Relaxed structures: I-42d CuAlS2(110) on C2/m As2Te3(201)

4 cells of CuAlS2(110) on 3 of As2Te3(201), with [3-3-1] along [010]; the film is strained by +2.3% and −2.6% in the plane and −0.3% along its normal. The learned potential PET-MAD placed the film on the substrate, for up to three pairs of terminations. DFT then relaxed up to 6 Å on each side of the interface, with the rest of the substrate held and the rest of the film rigid, and the same atoms of each slab alone.

The strained slab of I-42d CuAlS2(110) alone (40 Al, 40 Cu and 80 S atoms), relaxed in r2SCAN+rVV10:
160
Lattice="-12.0649 0 0 -2.0108 -12.8839 0 0 0 30.72" pbc="T T F"
S -4.31 -10.674 6.624
S -9.839 -7.453 6.624
S -3.304 -4.232 6.624
S -8.834 -1.011 6.624
S -7.589 -12.263 7.01
S -13.119 -9.042 7.01
S -6.583 -5.821 7.01
S -12.113 -2.6 7.01
Cu -5.385 -12.345 7.544
Cu -10.915 -9.124 7.544
Cu -4.38 -5.903 7.544
Cu -9.91 -2.682 7.544
Al -2.384 -10.728 7.571
Al -7.913 -7.507 7.572
Al -1.378 -4.286 7.571
Al -6.908 -1.065 7.571
Cu -4.654 -9.706 8.648
Cu -10.184 -6.485 8.648
Cu -3.649 -3.264 8.648
Cu -9.179 -0.043 8.648
S -13.485 -12.319 8.817
Al -8.061 -11.062 8.83
S -6.949 -9.098 8.817
Al -1.526 -7.842 8.83
S -12.479 -5.877 8.817
Al -7.055 -4.621 8.83
S -5.944 -2.656 8.817
Al -0.52 -1.4 8.83
S -10.294 -10.748 8.917
S -3.759 -7.527 8.917
S -9.289 -4.306 8.917
S -2.753 -1.085 8.917
Al -5.328 -12.712 10.71
S -7.53 -12.265 10.697
Cu -2.019 -11.1 10.669
S -4.285 -10.698 10.726
Al -10.858 -9.491 10.71
S -13.06 -9.044 10.697
Cu -7.549 -7.879 10.669
S -9.815 -7.477 10.726
Al -4.323 -6.27 10.71
S -6.525 -5.823 10.697
Cu -1.014 -4.658 10.669
S -3.28 -4.256 10.726
Al -9.853 -3.049 10.71
S -12.055 -2.602 10.697
Cu -6.543 -1.437 10.669
S -8.81 -1.035 10.726
S -10.311 -10.679 12.546
S -3.775 -7.458 12.546
S -9.305 -4.237 12.546
S -2.77 -1.016 12.546
Al -11.352 -12.686 12.565
S -13.564 -12.281 12.6
Cu -8.068 -11.1 12.572
Al -4.817 -9.465 12.565
S -7.029 -9.06 12.6
Cu -1.533 -7.879 12.572
Al -10.346 -6.244 12.565
S -12.558 -5.839 12.6
Cu -7.063 -4.658 12.572
Al -3.811 -3.023 12.565
S -6.023 -2.618 12.6
Cu -0.528 -1.437 12.572
Cu -5.3 -12.709 14.431
Al -2.051 -11.075 14.435
S -4.263 -10.67 14.402
Cu -10.829 -9.488 14.431
Al -7.581 -7.854 14.435
S -9.792 -7.449 14.402
Cu -4.294 -6.267 14.431
Al -1.046 -4.633 14.435
S -3.257 -4.228 14.402
Cu -9.824 -3.046 14.431
Al -6.575 -1.412 14.435
S -8.787 -1.007 14.402
S -7.544 -12.289 14.456
S -13.073 -9.068 14.456
S -6.538 -5.847 14.456
S -12.068 -2.626 14.456
Cu -11.336 -12.711 16.291
S -13.578 -12.289 16.265
Al -8.084 -11.076 16.284
S -10.296 -10.671 16.319
Cu -4.801 -9.49 16.291
S -7.043 -9.068 16.265
Al -1.549 -7.855 16.284
S -3.761 -7.45 16.319
Cu -10.331 -6.269 16.291
S -12.573 -5.847 16.265
Al -7.079 -4.634 16.284
S -9.291 -4.229 16.319
Cu -3.795 -3.048 16.291
S -6.038 -2.626 16.265
Al -0.544 -1.413 16.284
S -2.756 -1.008 16.319
S -7.53 -12.28 18.121
Cu -2.032 -11.098 18.15
S -13.06 -9.059 18.121
Cu -7.562 -7.877 18.15
S -6.525 -5.838 18.121
Cu -1.027 -4.656 18.15
S -12.054 -2.617 18.121
Cu -6.556 -1.435 18.15
Al -5.319 -12.686 18.154
S -4.276 -10.679 18.175
Al -10.848 -9.465 18.154
S -9.806 -7.458 18.175
Al -4.313 -6.244 18.154
S -3.271 -4.237 18.175
Al -9.843 -3.023 18.154
S -8.8 -1.016 18.175
Al -11.361 -12.713 20.012
S -13.563 -12.269 20.016
S -10.314 -10.701 19.988
Al -4.826 -9.492 20.012
S -7.028 -9.048 20.016
S -3.779 -7.48 19.988
Al -10.356 -6.271 20.012
S -12.558 -5.827 20.016
S -9.309 -4.259 19.988
Al -3.821 -3.05 20.012
S -6.023 -2.606 20.016
S -2.773 -1.038 19.988
Cu -8.055 -11.096 20.061
Cu -1.52 -7.875 20.061
Cu -7.049 -4.654 20.061
Cu -0.514 -1.433 20.061
S -4.259 -10.751 21.796
S -9.789 -7.53 21.796
S -3.254 -4.309 21.796
S -8.783 -1.088 21.796
S -7.444 -12.316 21.898
Al -2.025 -11.053 21.881
S -12.974 -9.096 21.898
Al -7.555 -7.832 21.881
S -6.439 -5.875 21.898
Al -1.02 -4.611 21.881
S -11.968 -2.654 21.898
Al -6.549 -1.39 21.881
Cu -10.664 -9.719 22.06
Cu -4.129 -6.498 22.06
Cu -9.659 -3.277 22.06
Cu -3.123 -0.056 22.06
Cu -11.426 -12.337 23.14
Al -8.412 -10.724 23.126
Cu -4.891 -9.116 23.14
Al -1.877 -7.503 23.126
Cu -10.42 -5.895 23.14
Al -7.407 -4.282 23.126
Cu -3.885 -2.674 23.14
Al -0.872 -1.061 23.126
S -13.621 -12.265 23.692
S -7.086 -9.044 23.692
S -12.616 -5.824 23.692
S -6.081 -2.603 23.692
S -10.329 -10.689 24.079
S -3.794 -7.468 24.079
S -9.324 -4.247 24.079
S -2.788 -1.026 24.079
